Relaxed surfaces of VMg2O3 (Ibam)

Miller indices refer to the conventional cell with roughly a = 12.7 Å, b = 8.5 Å, c = 4.2 Å. A slab's termination, or an adsorbate's site, needn't be the most stable one. Unless it was free, the lattice is the bulk crystal's, which may come from another functional.

A (001) slab (40 Mg, 60 O and 20 V atoms), relaxed in r2SCAN+U:
120
Lattice="8.4923 0 0 0 12.7296 0 0 0 23.0657" pbc="T T F"
O 7.377 1.118 7.22
O 3.131 5.247 7.22
O 5.361 7.482 7.22
O 1.115 11.612 7.22
V 1.057 1.063 7.29
O 3.222 1.058 7.303
Mg 5.299 1.059 7.338
O 5.298 3.144 7.32
O 1.052 3.221 7.32
Mg 3.178 3.164 7.348
Mg 7.425 3.201 7.348
Mg 1.053 5.306 7.338
V 5.304 5.302 7.29
O 7.468 5.307 7.303
O 1.024 7.422 7.303
V 3.189 7.428 7.29
Mg 7.439 7.424 7.338
Mg 1.068 9.529 7.348
O 7.44 9.509 7.32
O 3.194 9.586 7.32
Mg 5.314 9.566 7.348
Mg 3.193 11.671 7.338
O 5.271 11.672 7.303
V 7.435 11.667 7.29
O 5.289 1.049 9.431
O 1.113 1.113 9.389
Mg 3.196 1.057 9.415
V 7.443 1.053 9.383
Mg 1.066 3.204 9.418
O 3.191 3.155 9.432
Mg 5.312 3.161 9.418
O 7.437 3.21 9.432
O 1.043 5.316 9.431
V 3.197 5.312 9.383
O 5.359 5.252 9.389
Mg 7.442 5.308 9.415
Mg 1.05 7.422 9.415
V 5.295 7.418 9.383
O 7.45 7.414 9.431
O 3.133 7.478 9.389
O 1.055 9.519 9.432
Mg 7.426 9.526 9.418
Mg 3.18 9.569 9.418
O 5.301 9.575 9.432
O 7.379 11.617 9.389
V 1.049 11.677 9.383
O 3.204 11.681 9.431
Mg 5.297 11.673 9.415
V 1.05 1.053 11.533
O 3.207 1.055 11.533
Mg 5.304 1.055 11.533
O 7.384 1.11 11.533
O 1.056 3.211 11.533
Mg 3.18 3.167 11.533
O 5.302 3.154 11.533
Mg 7.427 3.197 11.533
Mg 1.058 5.31 11.533
O 3.138 5.254 11.533
V 5.296 5.312 11.533
O 7.453 5.31 11.533
O 1.039 7.42 11.533
V 3.196 7.418 11.533
Mg 7.434 7.42 11.533
O 5.355 7.475 11.533
Mg 1.066 9.532 11.533
O 7.437 9.519 11.533
O 3.191 9.576 11.533
Mg 5.312 9.562 11.533
O 1.109 11.619 11.533
Mg 3.188 11.675 11.533
O 5.285 11.675 11.533
V 7.442 11.677 11.533
O 5.289 1.049 13.635
Mg 1.066 3.204 13.647
O 3.191 3.155 13.634
Mg 5.312 3.161 13.647
O 7.437 3.21 13.634
O 1.043 5.316 13.635
O 7.45 7.414 13.635
O 1.055 9.519 13.634
Mg 7.426 9.526 13.647
Mg 3.18 9.569 13.647
O 5.301 9.575 13.634
O 3.204 11.681 13.635
O 1.113 1.113 13.676
Mg 3.196 1.057 13.65
V 7.443 1.053 13.683
V 3.197 5.312 13.683
O 5.359 5.252 13.676
Mg 7.442 5.308 13.65
Mg 1.05 7.422 13.65
V 5.295 7.418 13.683
O 3.133 7.478 13.676
O 7.379 11.617 13.676
V 1.049 11.677 13.683
Mg 5.297 11.673 13.65
Mg 5.299 1.059 15.727
O 5.298 3.144 15.745
O 1.052 3.221 15.745
Mg 3.178 3.164 15.718
Mg 7.425 3.201 15.718
Mg 1.053 5.306 15.727
Mg 7.439 7.424 15.727
Mg 1.068 9.529 15.718
O 7.44 9.509 15.745
O 3.194 9.586 15.745
Mg 5.314 9.566 15.718
Mg 3.193 11.671 15.727
V 1.057 1.063 15.776
O 3.222 1.058 15.762
O 7.377 1.118 15.846
O 3.131 5.247 15.846
V 5.304 5.302 15.776
O 7.468 5.307 15.762
O 1.024 7.422 15.762
V 3.189 7.428 15.776
O 5.361 7.482 15.846
O 1.115 11.612 15.846
O 5.271 11.672 15.762
V 7.435 11.667 15.776

A (100) slab (16 Mg, 24 O and 8 V atoms), relaxed in r2SCAN+U:
48
Lattice="4.2528 0 0 0 8.4923 0 0 0 25.1862" pbc="T T F"
Mg 0 1.045 7.339
O 2.126 1.03 7.297
O 0 3.107 7.314
V 2.126 3.214 7.288
V 0 5.279 7.288
O 2.126 5.386 7.314
Mg 2.126 7.447 7.339
O 0 7.463 7.297
O 0 1.058 9.401
Mg 2.126 1.066 9.392
Mg 0 3.175 9.411
O 2.126 3.198 9.419
O 0 5.295 9.419
Mg 2.126 5.319 9.412
Mg 0 7.427 9.393
O 2.126 7.435 9.402
V 0 1.05 11.546
O 2.126 1.123 11.471
O 0 3.213 11.534
Mg 2.126 3.197 11.532
Mg 0 5.295 11.532
O 2.126 5.279 11.534
O 0 7.369 11.471
V 2.126 7.442 11.546
V 2.126 1.05 13.64
V 0 7.442 13.64
O 0 1.123 13.715
Mg 0 3.197 13.654
O 2.126 3.213 13.652
O 0 5.279 13.652
Mg 2.126 5.295 13.654
O 2.126 7.369 13.716
Mg 0 1.065 15.794
O 2.126 1.057 15.784
O 0 3.197 15.767
Mg 2.126 3.174 15.775
Mg 0 5.318 15.775
O 2.126 5.295 15.767
O 0 7.435 15.785
Mg 2.126 7.426 15.794
Mg 2.126 1.045 17.847
Mg 0 7.447 17.848
O 0 1.03 17.889
O 2.126 3.107 17.872
V 0 3.213 17.898
V 2.126 5.278 17.898
O 0 5.385 17.872
O 2.126 7.463 17.889

A (010) slab (24 Mg, 36 O and 12 V atoms), relaxed in r2SCAN+U:
72
Lattice="4.2528 0 0 0 12.7296 0 0 0 25.2257" pbc="T T F"
O 2.126 1.047 7.273
Mg 0 1.055 7.336
O 0 3.138 7.322
O 2.126 5.221 7.319
V 0 5.326 7.29
V 2.126 7.403 7.29
O 0 7.508 7.319
O 2.126 9.592 7.322
O 0 11.683 7.273
Mg 2.126 11.674 7.336
Mg 2.126 3.15 7.371
Mg 0 9.579 7.372
V 2.126 1.048 9.449
O 0 1.114 9.398
Mg 0 3.198 9.426
O 0 5.316 9.421
Mg 2.126 5.303 9.409
Mg 0 7.426 9.41
O 2.126 7.414 9.421
Mg 2.126 9.532 9.426
O 2.126 11.616 9.398
V 0 11.681 9.449
O 2.126 3.211 9.456
O 0 9.519 9.456
O 0 3.218 11.544
Mg 0 5.31 11.529
O 2.126 5.316 11.506
O 0 7.413 11.506
Mg 2.126 7.419 11.529
O 2.126 9.511 11.544
V 0 1.052 11.554
O 2.126 1.117 11.619
Mg 2.126 3.203 11.559
Mg 0 9.526 11.559
O 0 11.613 11.619
V 2.126 11.677 11.554
O 0 5.248 13.606
O 2.126 7.482 13.606
O 0 1.048 13.719
Mg 2.126 1.055 13.697
O 2.126 3.147 13.682
Mg 0 3.162 13.667
V 2.126 5.312 13.672
V 0 7.417 13.672
O 0 9.583 13.682
Mg 2.126 9.568 13.667
Mg 0 11.675 13.697
O 2.126 11.681 13.719
O 2.126 1.049 15.805
Mg 0 1.061 15.816
O 0 3.154 15.77
Mg 2.126 3.167 15.8
V 0 5.316 15.777
O 2.126 5.251 15.828
V 2.126 7.414 15.777
O 0 7.479 15.828
Mg 0 9.563 15.8
O 2.126 9.576 15.77
O 0 11.681 15.805
Mg 2.126 11.668 15.816
V 2.126 1.039 17.935
O 0 1.143 17.907
Mg 0 3.214 17.854
O 2.126 3.227 17.904
Mg 2.126 5.31 17.889
Mg 0 7.42 17.889
O 0 9.503 17.904
Mg 2.126 9.515 17.854
O 2.126 11.586 17.907
V 0 11.691 17.935
O 0 5.318 17.953
O 2.126 7.412 17.953

A (130) slab (32 Mg, 48 O and 16 V atoms), relaxed in r2SCAN+U:
96
Lattice="4.2528 0 0 2.1264 19.5609 0 0 0 25.8715" pbc="T T F"
V 2.126 10.109 7.254
O 4.253 10.124 7.291
O 2.126 12.057 7.817
O 4.253 3.348 7.925
Mg 4.253 12.02 7.873
V 2.126 3.243 8.055
O 4.253 14.035 8.242
Mg 2.126 14.019 8.306
Mg 4.253 5.242 8.487
O 2.126 5.263 8.476
O 2.126 16.03 8.695
Mg 4.253 16.013 8.755
Mg 2.126 7.214 8.945
O 4.253 7.24 8.899
O 2.126 9.302 9.223
Mg 4.253 9.299 9.17
Mg 2.126 17.997 9.242
O 4.253 18.023 9.177
O 4.253 0.408 9.624
V 2.126 0.484 9.571
Mg 2.126 11.42 9.848
V 4.253 2.565 9.88
O 4.253 11.406 9.865
O 2.126 2.629 10.05
O 2.126 13.454 10.294
V 4.253 13.504 10.359
Mg 2.126 4.73 10.514
O 4.253 4.727 10.511
V 2.126 15.537 10.827
O 4.253 15.626 10.775
O 2.126 6.824 10.938
Mg 4.253 6.816 10.933
O 4.253 8.877 11.35
O 2.126 17.632 11.301
Mg 4.253 17.624 11.284
Mg 2.126 8.877 11.381
O 2.126 0.137 11.679
Mg 4.253 0.125 11.688
O 2.126 10.902 11.876
Mg 4.253 10.908 11.886
Mg 2.126 2.171 12.089
O 4.253 2.153 12.108
O 4.253 12.938 12.446
V 2.126 13.012 12.403
O 2.126 4.204 12.54
Mg 4.253 4.216 12.51
O 4.253 6.287 12.935
O 2.126 15.118 12.937
V 4.253 15.072 12.857
V 2.126 6.332 13.015
O 4.253 17.201 13.332
O 2.126 8.467 13.425
Mg 2.126 17.188 13.362
V 4.253 8.392 13.468
Mg 4.253 19.233 13.783
O 2.126 19.251 13.763
Mg 2.126 10.496 13.986
O 4.253 10.502 13.996
O 2.126 1.707 14.192
Mg 4.253 1.718 14.183
O 2.126 12.527 14.522
Mg 4.253 12.527 14.49
Mg 2.126 3.78 14.587
O 4.253 3.772 14.571
Mg 2.126 14.589 14.938
O 4.253 14.58 14.934
V 4.253 5.867 15.045
O 2.126 5.779 15.096
O 2.126 16.677 15.361
Mg 4.253 16.675 15.358
V 2.126 7.9 15.512
O 4.253 7.95 15.578
O 4.253 18.775 15.822
O 2.126 9.998 16.007
Mg 4.253 9.985 16.024
V 2.126 18.84 15.991
O 4.253 1.435 16.247
V 2.126 1.36 16.3
Mg 4.253 3.408 16.63
O 4.253 12.102 16.649
O 2.126 3.381 16.695
Mg 2.126 12.106 16.702
Mg 4.253 14.19 16.926
O 2.126 14.165 16.973
Mg 2.126 5.392 17.117
O 4.253 5.374 17.176
O 4.253 16.141 17.395
Mg 2.126 16.162 17.384
O 2.126 7.369 17.63
Mg 4.253 7.385 17.566
V 4.253 18.161 17.817
O 2.126 18.057 17.947
Mg 2.126 9.384 17.999
O 4.253 9.348 18.055
O 2.126 11.281 18.58
V 4.253 11.296 18.617
